Relaxed crystal structures

BaNb2Ni (P4/nmm), relaxed in r2SCAN:
{"group": "P4/nmm", "origin": 2, "cell": {"a": 3.315, "c": 16.136}, "sites": [["Ba", "2c", 0.25, 0.25, 0.1264], ["Nb", "2c", 0.25, 0.25, 0.3459], ["Nb", "2c", 0.25, 0.25, 0.5481], ["Ni", "2c", 0.25, 0.25, 0.7249]]}

BaNb2Ni (P4bm), relaxed in r2SCAN:
{"group": "P4bm", "cell": {"a": 6.165, "c": 60.292}, "sites": [["Nb", "4c", 0.1555, 0.6555, 0], ["Nb", "4c", 0.3399, 0.8399, 0.0386], ["Nb", "4c", 0.1578, 0.6578, 0.0789], ["Nb", "4c", 0.342, 0.842, 0.1194], ["Nb", "4c", 0.1577, 0.6577, 0.1598], ["Nb", "4c", 0.3423, 0.8423, 0.2003], ["Nb", "4c", 0.158, 0.658, 0.2408], ["Nb", "4c", 0.3427, 0.8427, 0.2812], ["Nb", "4c", 0.1587, 0.6587, 0.3216], ["Nb", "4c", 0.3334, 0.8334, 0.3616], ["Ni", "2a", 0, 0, 0.017], ["Ni", "2a", 0, 0, 0.0583], ["Ni", "2a", 0, 0, 0.099], ["Ni", "2a", 0, 0, 0.1395], ["Ni", "2a", 0, 0, 0.18], ["Ni", "2a", 0, 0, 0.2205], ["Ni", "2a", 0, 0, 0.261], ["Ni", "2a", 0, 0, 0.3015], ["Ni", "2a", 0, 0, 0.342], ["Ni", "2a", 0, 0, 0.3823], ["Ba", "2b", 0.5, 0, 0.4143], ["Ba", "2a", 0, 0, 0.4764], ["Ba", "2b", 0.5, 0, 0.5351], ["Ba", "2a", 0, 0, 0.5947], ["Ba", "2b", 0.5, 0, 0.6546], ["Ba", "2a", 0, 0, 0.7143], ["Ba", "2b", 0.5, 0, 0.7739], ["Ba", "2a", 0, 0, 0.8331], ["Ba", "2b", 0.5, 0, 0.8914], ["Ba", "2a", 0, 0, 0.9531]]}

BaNb2Ni (Amm2), relaxed in r2SCAN:
{"group": "Amm2", "cell": {"a": 110.222, "b": 4.832, "c": 8.576}, "sites": [["Ni", "4d", 0, 0.25, 0.25], ["Ni", "2a", 0, 0, 0.5], ["Nb", "4c", 0.0115, 0, 0], ["Nb", "4c", 0.0218, 0, 0.336], ["Nb", "4c", 0.0218, 0, 0.664], ["Nb", "4c", 0.0351, 0, 0], ["Ni", "8f", 0.0424, 0.25, 0.25], ["Nb", "4c", 0.05, 0, 0.5], ["Nb", "4c", 0.0626, 0, 0.1586], ["Nb", "4c", 0.0626, 0, 0.8414], ["Nb", "4c", 0.0755, 0, 0.5], ["Ni", "8f", 0.0829, 0.25, 0.25], ["Nb", "4c", 0.0904, 0, -0.0001], ["Nb", "4c", 0.1031, 0, 0.3414], ["Nb", "4c", 0.1031, 0, 0.6584], ["Nb", "4c", 0.116, 0, -0.0002], ["Ni", "8f", 0.1234, 0.25, 0.2498], ["Nb", "4c", 0.131, 0, 0.4997], ["Nb", "4c", 0.1436, 0, 0.1588], ["Nb", "4c", 0.1436, 0, 0.8408], ["Nb", "4c", 0.1566, 0, 0.4997], ["Ni", "8f", 0.1636, 0.25, 0.2495], ["Nb", "4c", 0.1728, 0, -0.0006], ["Nb", "4c", 0.183, 0, 0.3433], ["Nb", "4c", 0.1832, 0, 0.6554], ["Ba", "4c", 0.2066, 0, 0.0001], ["Ba", "4c", 0.2409, 0, 0.3232], ["Ba", "4c", 0.2729, 0, -0.002], ["Ba", "4c", 0.3053, 0, 0.324], ["Ba", "4c", 0.3376, 0, -0.0028], ["Ba", "4c", 0.3702, 0, 0.3236], ["Ba", "4c", 0.4026, 0, -0.003], ["Ba", "4c", 0.4351, 0, 0.3234], ["Ba", "4c", 0.4676, 0, -0.003], ["Ba", "2b", 0.5, 0, 0.3234]]}

BaNb2Ni (Cmce), relaxed in r2SCAN:
{"group": "Cmce", "cell": {"a": 4.704, "b": 8.11, "c": 97.387}, "sites": [["Ba", "8f", 0, 0.0052, 0.194], ["Ba", "8f", 0, 0.1526, 0.7309], ["Ba", "8f", 0, 0.1675, 0.614], ["Ba", "8f", 0, 0.165, 0.3447], ["Nb", "8f", 0, -0.0003, 0.0146], ["Nb", "8f", 0, -0.001, 0.0434], ["Nb", "8f", 0, 0.1672, 0.5243], ["Nb", "8f", 0, 0.1678, 0.5526], ["Nb", "8f", 0, 0.1677, 0.5793], ["Nb", "8f", 0, 0.1657, 0.4361], ["Nb", "8f", 0, 0.1659, 0.4658], ["Nb", "8f", 0, 0.1665, 0.4949], ["Ni", "8f", 0, -0.001, 0.069], ["Ni", "8f", 0, 0.1697, 0.91], ["Ni", "16g", 0.247, 0.0832, 0.41]]}
